Relaxed surfaces of InNbO4 (P2/c)

Miller indices refer to the conventional cell with roughly a = 4.8 Å, b = 5.8 Å, c = 5.1 Å, beta = 91.2°. A slab's termination, or an adsorbate's site, needn't be the most stable one. Unless it was free, the lattice is the bulk crystal's, which may come from another functional.

A (100) slab (6 In, 6 Nb and 24 O atoms), relaxed in r2SCAN+rVV10:
36
Lattice="5.1395 0 0 0 5.7753 0 0 0 29.325" pbc="T T F"
In 1.541 4.176 8.05
O 0.699 2.376 8.414
O 2.556 0.311 8.576
O 3.358 3.531 8.59
O 0.092 5.412 8.638
Nb 1.231 1.153 9.664
Nb 3.819 4.788 9.9
O 4.713 0.694 10.734
O 2.156 5.179 10.845
O 2.05 2.223 11.021
O 4.645 3.607 11.102
In 3.791 1.855 12.215
In 1.258 3.92 12.266
O 0.431 2.193 13.392
O 3.02 3.558 13.42
O 2.819 0.586 13.61
O 0.244 5.19 13.615
Nb 1.198 1.026 14.649
Nb 3.772 4.75 14.676
O 4.725 0.585 15.71
O 2.15 5.189 15.715
O 1.95 2.218 15.905
O 4.539 3.582 15.933
In 3.712 1.856 17.059
In 1.179 3.92 17.11
O 0.325 2.169 18.223
O 2.919 3.552 18.304
O 2.814 0.596 18.48
O 0.256 5.081 18.591
Nb 1.151 0.987 19.425
Nb 3.739 4.622 19.661
O 4.878 0.363 20.687
O 1.612 2.244 20.735
O 2.414 5.465 20.749
O 4.27 3.399 20.911
In 3.429 1.6 21.275

A (11-1) slab (8 In, 8 Nb and 32 O atoms), relaxed in r2SCAN+rVV10:
48
Lattice="7.004 0 0 -3.2949 6.7832 0 0 0 26.1591" pbc="T T F"
O -0.488 4.903 7.454
O 2.192 4.838 7.576
O 4.598 2.809 7.694
O 2.816 0.655 8.288
O 0.532 2.329 8.27
In 2.61 2.863 8.28
Nb 0.985 5.966 8.405
Nb -0.997 3.52 8.58
In 0.82 0.219 8.821
O 5.701 0.29 9.154
O -2.335 5.003 9.469
O 0.496 4.875 9.808
O 2.811 3.057 10.394
O -1.397 2.949 10.52
O 0.98 0.936 10.844
In 5.884 1.019 11.303
Nb 4.267 4.359 11.291
O 3.8 0.504 11.461
O 2.855 5.6 11.598
Nb 2.411 1.735 11.799
In 0.786 5.099 11.865
O -1.341 5.181 12.262
O 0.956 3.133 12.556
O 3.781 3.048 12.723
O 6.104 1.188 13.436
O 1.924 1.103 13.603
O 0.927 5.839 13.897
In -1.2 5.92 14.294
Nb 0.47 2.501 14.36
O 3.735 5.42 14.561
O -0.919 3.732 14.698
In 4.001 3.218 14.856
Nb 2.323 6.661 14.868
O 1.9 3.301 15.315
O 4.278 1.288 15.64
O 0.069 1.179 15.765
O -0.91 6.145 16.351
O 1.921 6.016 16.69
O 4.183 3.947 17.005
In 2.061 4.017 17.338
Nb 3.878 0.717 17.579
Nb -1.399 5.053 17.754
In 0.27 1.373 17.879
O 2.348 1.907 17.889
O 0.064 3.582 17.871
O 5.286 1.428 18.465
O -2.607 6.181 18.583
O 0.074 6.117 18.705

A (111) slab (8 In, 8 Nb and 32 O atoms), relaxed in r2SCAN+rVV10:
48
Lattice="7.1274 0 0 3.3602 6.7511 0 0 0 27.0088" pbc="T T F"
O 9.804 5.831 7.307
O 2.621 2.197 8.189
O 4.95 4.083 8.313
O 6.254 1.689 8.68
Nb 4.358 2.416 8.832
O 4.276 0.167 8.901
Nb 9.563 6.28 8.931
In 8.01 2.684 9.238
In 5.999 5.721 9.152
O 4.282 6.688 9.648
O 9.188 4.521 9.747
O 6.636 4.142 10.42
O 4.07 2.555 10.665
O 1.292 2.139 11.232
O 6.155 0.22 11.322
In 2.586 3.865 11.718
O 6.207 6.576 11.686
Nb 0.844 0.392 11.828
O 4.298 5.055 12.082
In 4.456 1.107 12.202
Nb 6.207 4.474 12.227
O 8.097 4.696 12.786
O 5.899 2.74 12.857
O 3.107 2.479 13.335
O 0.661 0.651 13.673
O 4.996 0.39 14.152
O 6.158 5.185 14.223
In 6.439 2.023 14.807
Nb 8.048 5.407 14.782
O 2.83 4.826 14.926
Nb 2.924 2.739 15.181
O 8.048 3.305 15.323
In 4.541 6.017 15.291
O 4.74 2.91 15.687
O 2.475 0.991 15.777
O 6.825 0.575 16.344
O 7.618 5.74 16.589
O 5.067 5.36 17.262
O 2.846 3.193 17.36
In 2.884 0.446 17.771
In 8.256 4.161 17.857
O 6.618 2.963 18.108
Nb 4.692 3.602 18.078
Nb 6.536 0.714 18.177
O 4.641 1.441 18.329
O 9.305 5.798 18.696
O 1.146 0.933 18.82
O 4.451 4.05 19.702

A (212) slab (14 In, 14 Nb and 56 O atoms), relaxed in r2SCAN+rVV10:
84
Lattice="7.1274 0 0 3.3602 12.0682 0 0 0 27.9646" pbc="T T F"
O 7.831 9.744 7.429
O 2.56 4.706 7.785
O 5.635 8.08 7.918
O 2.183 7.556 8.414
Nb 7.451 8.378 8.386
In 3.923 8.511 8.852
O 7.419 6.068 8.984
O 4.886 3.218 9.104
Nb 2.225 5.601 9.196
O 3.015 10.347 9.431
In 5.761 5.044 9.485
O 2.575 1.434 9.578
O 4.133 6.24 9.762
O 6.311 1.121 10.144
Nb 4.314 1.785 10.128
O 7.308 9.061 10.178
In 0.857 2.314 10.389
O 2.033 4.131 10.487
O 7.72 11.805 10.69
O 4.665 8.765 10.844
Nb 9.631 11.23 10.923
In 6.043 10.551 11.026
O 6.558 3.97 11.168
O 2.348 6.948 11.343
O 4.383 11.667 11.525
O 4.067 2.438 11.844
Nb 4.174 7.212 11.828
O 6.171 6.655 11.863
In 7.807 8.012 11.989
O 9.248 9.821 12.155
O 1.297 2.227 12.446
In 2.595 3.999 12.541
O 4.275 5.265 12.566
Nb 6.222 4.767 12.835
O 6.524 9.596 12.848
O 6.176 0.395 12.916
O 8.094 5.101 13.326
Nb 0.872 0.671 13.434
O 3.986 7.952 13.528
O 2.858 0.192 13.625
In 4.535 1.482 13.741
O 5.891 3.25 13.903
O 8.364 7.805 14.061
In 9.72 9.573 14.223
O 4.269 10.864 14.34
O 3.141 3.103 14.437
Nb 6.255 10.384 14.531
O 6.161 5.955 14.639
O 8.079 10.66 15.049
O 0.603 1.459 15.116
Nb 8.033 6.288 15.13
O 2.852 5.79 15.399
In 4.533 7.057 15.424
O 5.831 8.829 15.519
O 5.007 1.235 15.81
In 6.448 3.043 15.976
Nb 2.953 3.843 16.136
O 8.084 4.4 16.102
O 3.061 8.617 16.121
O 6.104 11.456 16.44
O 4.779 4.108 16.622
O 7.697 7.085 16.797
In 1.084 0.504 16.938
Nb 7.984 11.894 17.042
O 2.462 2.29 17.12
O 9.895 11.319 17.275
O 5.094 6.925 17.478
In 6.27 8.742 17.575
O 6.947 1.994 17.787
Nb 2.814 9.27 17.837
O 7.944 9.934 17.82
O 2.994 4.815 18.203
O 4.552 9.622 18.387
O 4.112 0.709 18.534
In 8.494 6.012 18.48
Nb 4.903 5.454 18.769
O 2.241 7.837 18.86
O 6.836 4.987 18.98
In 3.205 2.544 19.113
Nb 6.804 2.677 19.579
O 4.945 3.5 19.551
O 1.492 2.975 20.047
O 4.567 6.349 20.179
O 6.424 1.311 20.536

A (110) slab (6 In, 6 Nb and 24 O atoms), relaxed in r2SCAN+rVV10:
36
Lattice="5.1395 0 0 0.0848 7.5406 0 0 0 25.0706" pbc="T T F"
O 1.178 5.351 6.995
O 1.654 1.851 7.064
In 1.507 7.365 7.618
Nb 1.168 3.588 7.72
O 4.594 3.213 8.132
O 3.371 6.748 8.247
O 0.418 0.17 9.438
O 2.026 3.86 9.355
Nb 3.963 6.76 9.975
In 3.859 3.001 10.072
O 4.697 5.038 10.245
O 2.94 1.122 10.25
O 0.51 2.468 11.135
O 2.33 6.394 11.05
Nb 1.309 0.774 11.307
In 1.297 4.583 11.377
O 4.925 7.322 11.834
O 3.055 3.562 12.041
O 2.084 0.861 13.03
O 0.299 4.641 13.237
In 3.927 7.38 13.694
Nb 3.831 3.649 13.764
O 4.63 1.955 13.936
O 2.894 5.57 14.02
O 2.2 3.301 14.82
O 0.528 6.926 14.825
In 1.28 1.423 14.998
Nb 1.261 5.204 15.096
O 4.721 4.253 15.633
O 3.113 0.563 15.715
O 1.853 5.216 16.824
O 0.545 1.21 16.939
Nb 3.972 0.835 17.35
In 3.717 4.599 17.452
O 3.485 2.572 18.007
O 4.046 6.613 18.076

A (121) slab (10 In, 10 Nb and 40 O atoms), relaxed in r2SCAN+rVV10:
60
Lattice="7.1274 0 0 -0.407 9.0689 0 0 0 27.8147" pbc="T T F"
O 6.95 0.132 7.192
Nb 6.417 0.082 8.815
O 4.49 0.764 8.849
O 2.631 2.636 9.15
O 5.756 7.341 9.196
O 6.346 2.223 9.38
In 2.503 8.76 9.357
O 2.57 6.727 9.624
Nb 4.409 2.756 9.744
O 4.807 4.515 9.674
O 1.038 0.268 9.797
In 0.909 2.929 10.271
In 5.862 5.999 10.736
O 2.089 4.458 11.343
O 6.169 0.009 11.41
Nb 2.406 6.315 11.408
O 4.112 2.321 11.542
O 0.499 6.949 11.563
O 2.482 8.57 11.598
O 6.568 4.129 11.779
Nb 0.414 9.015 11.936
O 1.277 1.808 12.007
O 4.259 6.41 12.003
In 4.493 0.472 12.585
In 2.645 3.186 13.028
Nb 6.241 3.739 13.58
O 2.369 6.32 13.587
O 5.905 1.878 13.67
O 4.306 4.246 13.762
O 0.238 8.69 13.774
O 3.123 1.362 14.041
O 6.182 5.805 14.053
O 4.583 8.173 14.145
O 0.991 3.731 14.228
Nb 4.247 6.312 14.234
In 0.715 6.865 14.787
In 6.402 0.511 15.23
O 6.229 3.642 15.811
O 2.084 8.243 15.808
Nb 2.946 1.037 15.879
O 3.92 5.922 16.035
O 0.878 1.481 16.217
O 2.861 3.102 16.252
O 6.376 7.73 16.273
O 4.725 0.973 16.405
Nb 0.954 3.736 16.406
O 1.272 5.593 16.472
In 4.626 4.052 17.079
In 2.451 7.123 17.544
O 2.729 0.714 18.017
O 5.681 5.537 18.14
Nb 6.079 7.296 18.071
O 0.79 3.324 18.19
O 4.142 7.829 18.435
In 0.858 1.291 18.457
O 4.732 2.71 18.618
O 0.729 7.415 18.665
O 6.405 0.218 18.965
Nb 4.477 0.901 19
O 3.945 0.85 20.623

A (12-2) slab (12 In, 12 Nb and 48 O atoms), relaxed in r2SCAN+rVV10:
72
Lattice="7.731 0 0 -3.3039 10.3831 0 0 0 25.6827" pbc="T T F"
O 2.083 0.019 7.494
O 4.358 1.945 7.451
O 1.478 2.838 7.897
O 6.958 0.449 8.006
O 3.704 7.703 8.121
In -2.746 9.225 8.082
Nb 2.659 1.535 8.382
Nb 5.732 1.566 8.695
O 6.323 3.42 8.717
O 1.971 5.749 8.698
In 0.511 4.367 8.965
O -1.001 5.969 9.42
O 0.867 8.226 9.372
O 4.33 0.614 9.532
In 4.93 4.732 9.6
Nb 2.608 7.252 9.591
O 3.474 3.164 9.831
O -1.866 8.753 9.924
O 1.807 1.204 10.155
Nb -0.482 7.483 10.47
O 3.954 6.222 10.613
O 3.164 9.015 10.636
O 6.568 1.441 10.844
O 0.749 3.658 10.931
In -2.845 10.245 11.136
O 1.161 6.656 11.236
In 1.58 10.155 11.363
Nb 2.596 2.665 11.479
O 5.668 4.099 11.505
O -0.134 9.093 11.949
Nb -0.698 2.966 12.082
O -1.444 6.995 12.232
O 3.844 1.493 12.289
O 2.93 4.249 12.417
O 1.055 1.817 12.592
In 4.683 5.683 12.649
In 1.483 5.686 13.034
O -2.62 9.553 13.091
O 3.236 7.121 13.265
O 2.322 9.876 13.394
O -0.121 4.374 13.45
Nb -0.867 8.403 13.6
O 6.3 2.277 13.734
O 0.498 7.271 14.178
Nb 3.57 8.704 14.203
In 4.586 1.214 14.32
O 5.006 4.713 14.447
In 1.28 1.124 14.547
O -2.313 7.712 14.752
O -0.402 9.929 14.839
O 3.002 2.355 15.047
O 2.212 5.147 15.069
Nb -1.083 3.886 15.213
O 4.359 10.165 15.527
O 0.301 2.616 15.759
O 2.692 8.206 15.852
Nb 3.558 4.118 16.091
In 1.236 6.637 16.083
O 5.14 0.372 16.15
O 5.299 3.144 16.311
O -0.564 5.4 16.263
In -2.076 7.003 16.718
O 4.195 5.62 16.985
O -0.157 7.95 16.966
Nb 0.434 9.804 16.988
Nb 3.507 9.834 17.301
In 1.181 2.144 17.601
O 2.462 3.666 17.562
O 2.511 0.537 17.677
O 4.688 8.531 17.785
O 7.387 0.967 18.189
O 1.808 9.424 18.232

A (12-2) slab (18 In, 18 Nb and 72 O atoms), relaxed in r2SCAN+rVV10:
108
Lattice="7.731 0 0 -3.3039 10.3831 0 0 0 31.0611" pbc="T T F"
O 4.052 1.932 7.199
O 1.919 0.005 7.591
O 6.753 0.334 7.615
O 1.225 2.741 7.94
O 3.61 7.56 7.999
In 4.79 9.151 7.988
Nb 5.532 1.525 8.231
Nb 2.478 1.535 8.438
O 6.205 3.248 8.703
O 1.917 5.607 8.656
In 0.405 4.304 9.06
O 0.799 8.091 9.222
O 4.392 0.704 9.424
O -1.075 5.823 9.447
Nb 2.548 7.124 9.508
In 4.861 4.581 9.661
O 3.292 3.149 9.827
O -1.939 8.624 9.774
O 1.788 1.13 10.249
Nb -0.517 7.436 10.395
O 3.078 8.987 10.43
O 3.927 6.171 10.562
O 0.677 3.58 10.998
In -2.89 10.093 10.995
O 6.649 1.28 11.2
O 1.151 6.598 11.155
In 1.578 10.185 11.278
Nb 2.552 2.662 11.595
O 5.654 4.004 11.571
O -0.12 9.039 11.75
O 3.904 1.534 12.249
Nb -0.707 2.854 12.203
O -1.398 6.961 12.202
O 2.919 4.286 12.461
In 4.729 5.667 12.603
O 1.119 1.96 12.841
O -2.66 9.395 12.884
In 1.45 5.779 13.036
O 3.256 7.074 13.191
O 2.306 9.835 13.31
O -0.121 4.445 13.522
Nb -0.822 8.485 13.524
O 6.268 2.382 13.947
Nb 3.634 8.695 14.033
O 0.576 7.418 14.164
In 4.64 1.084 14.332
O -0.451 10.184 14.304
O 5.002 4.867 14.553
O -2.249 7.848 14.748
In 1.39 1.288 14.838
O 3.206 2.573 14.935
O 2.217 5.326 15.13
Nb -0.892 4.025 15.289
O 4.227 10.345 15.284
Nb 3.585 4.212 15.772
O 2.893 8.275 15.777
O 0.476 2.911 15.931
O -0.513 5.664 16.126
In 1.303 6.949 16.223
O 4.942 0.389 16.313
O 5.422 3.37 16.508
In -1.947 7.153 16.729
O -0.16 8.436 16.757
O 2.117 0.819 16.897
Nb 3.486 9.925 17.028
O 4.156 5.855 17.114
O 2.814 3.792 17.539
Nb 0.211 10.135 17.537
O 4.814 8.785 17.751
O 7.168 1.163 17.87
In 1.243 2.457 18.025
O 1.574 6.277 18.22
O 2.049 9.225 18.177
In 5.695 2.569 18.458
O -0.226 3.951 18.6
O -1.211 6.703 18.812
O 4.091 1.276 18.859
Nb 3.4 5.383 18.858
O -0.491 9.581 19.311
O 4.77 4.233 19.49
Nb 0.141 5.575 19.466
In -2.189 8.435 19.783
O 1.542 1.639 19.906
O 3.775 6.957 19.861
O 2.016 4.657 20.064
In 2.279 8.527 20.066
O 6.497 2.066 20.499
O 4.042 9.633 20.631
Nb 3.21 0.801 20.666
O 0.905 7.107 20.813
O -0.599 5.088 21.234
O 1.328 9.996 21.287
In 5.564 3.656 21.4
Nb 0.145 1.113 21.553
O 3.768 2.414 21.614
O -1.699 7.533 21.637
O 1.894 0.146 21.839
In 2.288 3.933 22.001
O 0.776 2.63 22.405
O 4.219 4.989 22.358
Nb 0.215 6.702 22.623
Nb 4.892 6.712 22.83
O 6.814 0.677 23.062
O 1.468 5.496 23.121
In 2.33 9.469 23.074
O 3.671 7.903 23.446
O 0.774 8.232 23.47
O -1.359 6.305 23.862

A (013) slab (14 In, 14 Nb and 56 O atoms), relaxed in r2SCAN+rVV10:
84
Lattice="4.8491 0 0 -0.0899 18.072 0 0 0 26.5688" pbc="T T F"
O 3.831 1.801 7.283
In 2.432 3.172 7.827
O 3.776 9.231 7.786
O 1.067 4.621 7.983
O 3.589 17.113 8.023
O 3.759 6.19 8.502
O 0.571 11.995 8.544
Nb 4.52 0.613 8.566
O 1.353 1.66 8.811
Nb 4.686 10.269 8.931
O 3.627 14.235 8.965
In 2.637 7.729 9.101
In 2.434 15.944 9.313
O 1.445 9.419 9.426
O 3.634 3.556 9.511
Nb 0.008 5.02 9.506
O 0.84 17.304 9.804
O 3.501 11.393 9.928
Nb 4.686 13.18 9.962
O 3.719 0.779 10.218
O 1.094 6.76 10.254
O 1.242 14.44 10.374
O 3.877 8.765 10.568
In 2.243 2.222 10.75
O 1.212 4.093 10.821
O 3.801 5.908 11.237
In 2.34 10.319 11.232
O 3.45 16.156 11.153
O 0.912 11.817 11.456
Nb -0.059 17.425 11.554
O 3.771 13.272 11.749
Nb 0.01 7.503 11.761
O 0.979 1.137 11.993
O 3.482 2.965 12.347
O 1.313 8.82 12.29
In 2.298 14.647 12.29
In 2.352 4.913 12.385
O 1.131 16.5 12.622
O 3.544 10.58 12.935
O 3.733 0.231 12.955
Nb -0.043 11.958 13.142
O 0.945 6.3 13.187
Nb 4.713 2.038 13.427
O 3.725 7.696 13.382
O 1.126 3.416 13.633
O 0.936 13.765 13.614
O 3.448 15.568 13.946
In 2.318 9.084 14.184
O 1.187 11.031 14.221
O 3.356 5.177 14.278
In 2.281 17.422 14.279
O 3.69 12.859 14.576
O 0.899 0.724 14.82
Nb 4.66 6.493 14.808
Nb 4.638 14.643 15.014
O 3.757 2.18 15.112
In 2.33 3.677 15.337
O 0.868 8.088 15.331
O 1.13 15.913 15.416
O 3.458 9.904 15.748
In 2.426 11.775 15.819
O 0.792 5.231 16.001
O 3.338 17.628 16.194
O 3.575 7.237 16.315
O 0.95 13.217 16.351
Nb 4.832 0.816 16.607
O 1.168 2.603 16.641
O 3.74 14.764 16.764
O 3.224 4.577 17.143
Nb 4.661 8.976 17.063
O 1.036 10.44 17.058
In 2.145 16.124 17.255
In 2.032 6.267 17.468
Nb -0.016 3.727 17.638
O 0.953 17.833 17.604
O 3.316 12.336 17.758
O 4.098 2.001 18.025
Nb 0.15 13.383 18.002
O 0.91 7.806 18.067
O 0.99 14.955 18.546
O 3.602 9.375 18.585
In 2.237 10.824 18.742
O 0.893 4.765 18.783
O 0.838 12.195 19.285

A (21-1) slab (10 In, 10 Nb and 40 O atoms), relaxed in r2SCAN+rVV10:
60
Lattice="7.731 0 0 0.9541 9.0278 0 0 0 24.7977" pbc="T T F"
O 6.915 7.1 7.294
O 6.269 1.75 7.416
Nb 6.872 9.018 7.994
O 4.082 3.132 8.074
O 1.442 4.066 8.115
In 8.108 5.753 8.244
O 4.895 8.411 8.159
O 6.264 4.703 8.537
In 5.007 6.37 8.488
O 8.505 8.665 8.724
Nb 5.839 2.877 9.061
Nb 2.724 3.418 9.298
O 3.283 5.603 9.386
O 5.379 0.933 9.595
O 2.263 1.607 9.688
In 3.613 0.034 10.232
O 7.359 2.598 10.202
O 8.398 6.342 10.192
O 5.722 7.145 10.362
In 0.485 0.618 10.456
O 4.56 3.327 10.493
O 2.84 8.001 10.796
O 2.01 4.158 11.097
Nb 2.523 6.148 11.172
Nb 7.047 6.685 11.619
O 7.665 8.732 11.63
O 6.634 4.887 11.957
O 3.977 0.715 12.204
In 0.381 3.374 12.229
O 1.246 1.413 12.399
O 3.909 5.753 12.399
In 4.774 3.791 12.568
O 1.178 6.451 12.594
O 6.253 2.279 12.84
Nb 5.84 0.481 13.179
O 6.175 7.462 13.167
Nb 2.632 1.017 13.626
O 3.146 3.008 13.701
O 3.27 8.192 14.002
O 0.596 3.839 14.305
In 4.671 6.547 14.341
O 7.165 0.021 14.436
O 4.489 0.824 14.605
O 5.528 4.568 14.595
In 1.543 7.132 14.565
O 2.892 5.559 15.109
O 7.508 6.232 15.203
O 1.872 1.563 15.411
Nb 2.432 3.748 15.5
Nb 7.047 4.288 15.736
O 5.336 7.529 16.073
In 0.149 0.796 16.309
O 6.622 2.462 16.261
In 4.779 1.413 16.553
O 1.215 7.783 16.639
O 3.714 3.1 16.683
O 1.073 4.033 16.724
Nb 6.969 7.175 16.803
O 6.618 5.416 17.382
O 5.972 0.066 17.504

A (011) slab (6 In, 6 Nb and 24 O atoms), relaxed in r2SCAN+rVV10:
36
Lattice="4.8491 0 0 -0.0899 7.7305 0 0 0 25.9859" pbc="T T F"
O 0.98 3.504 7.425
In 2.381 2.083 7.812
O 3.759 0.578 7.872
O 0.799 6.217 8.34
Nb 0.16 4.442 8.879
O 3.559 3.199 9.096
Nb 4.666 7.589 9.281
O 1.288 1.229 9.357
O 3.691 5.84 9.728
O 1.24 4.042 10.292
O 3.784 0.633 10.862
In 2.435 2.22 10.926
O 0.924 7.023 11.185
In 2.413 5.533 11.351
O 3.557 3.721 11.933
O 1.018 1.922 12.421
Nb 0.002 0.071 12.639
O 3.482 6.445 12.944
O 1.187 4.702 13.042
Nb 4.757 3.345 13.346
O 3.741 1.494 13.565
O 1.112 7.425 14.053
In 2.256 5.613 14.635
O 3.746 4.124 14.801
In 2.324 1.196 15.06
O 0.975 2.783 15.124
O 3.429 7.104 15.693
O 0.979 5.306 16.258
O 3.472 2.186 16.629
Nb 0.003 3.557 16.705
O 1.2 0.216 16.89
Nb 4.509 6.705 17.107
O 3.87 4.929 17.646
O 1 2.838 18.114
In 2.378 1.333 18.173
O 3.689 7.642 18.561

A (001) slab (4 In, 4 Nb and 16 O atoms), relaxed in r2SCAN+rVV10:
24
Lattice="4.8491 0 0 0 5.7753 0 0 0 24.431" pbc="T T F"
O 3.825 0.409 7.495
O 3.851 3.389 7.552
In 2.623 1.878 8.368
Nb 4.663 4.768 8.385
O 1.424 3.625 8.932
O 1.111 0.623 9.282
O 3.853 5.06 10.047
O 3.647 2.15 10.215
Nb 0.117 1.004 10.927
In 2.33 3.873 10.874
O 1.292 2.193 11.743
O 1.035 5.176 11.883
O 3.814 0.599 12.548
O 3.558 3.582 12.688
Nb 4.732 4.771 13.504
In 2.519 1.902 13.557
O 1.202 3.625 14.216
O 0.996 0.716 14.384
O 3.738 5.153 15.149
O 3.425 2.15 15.499
Nb 0.186 1.007 16.046
In 2.226 3.897 16.063
O 0.998 2.386 16.879
O 1.024 5.366 16.936
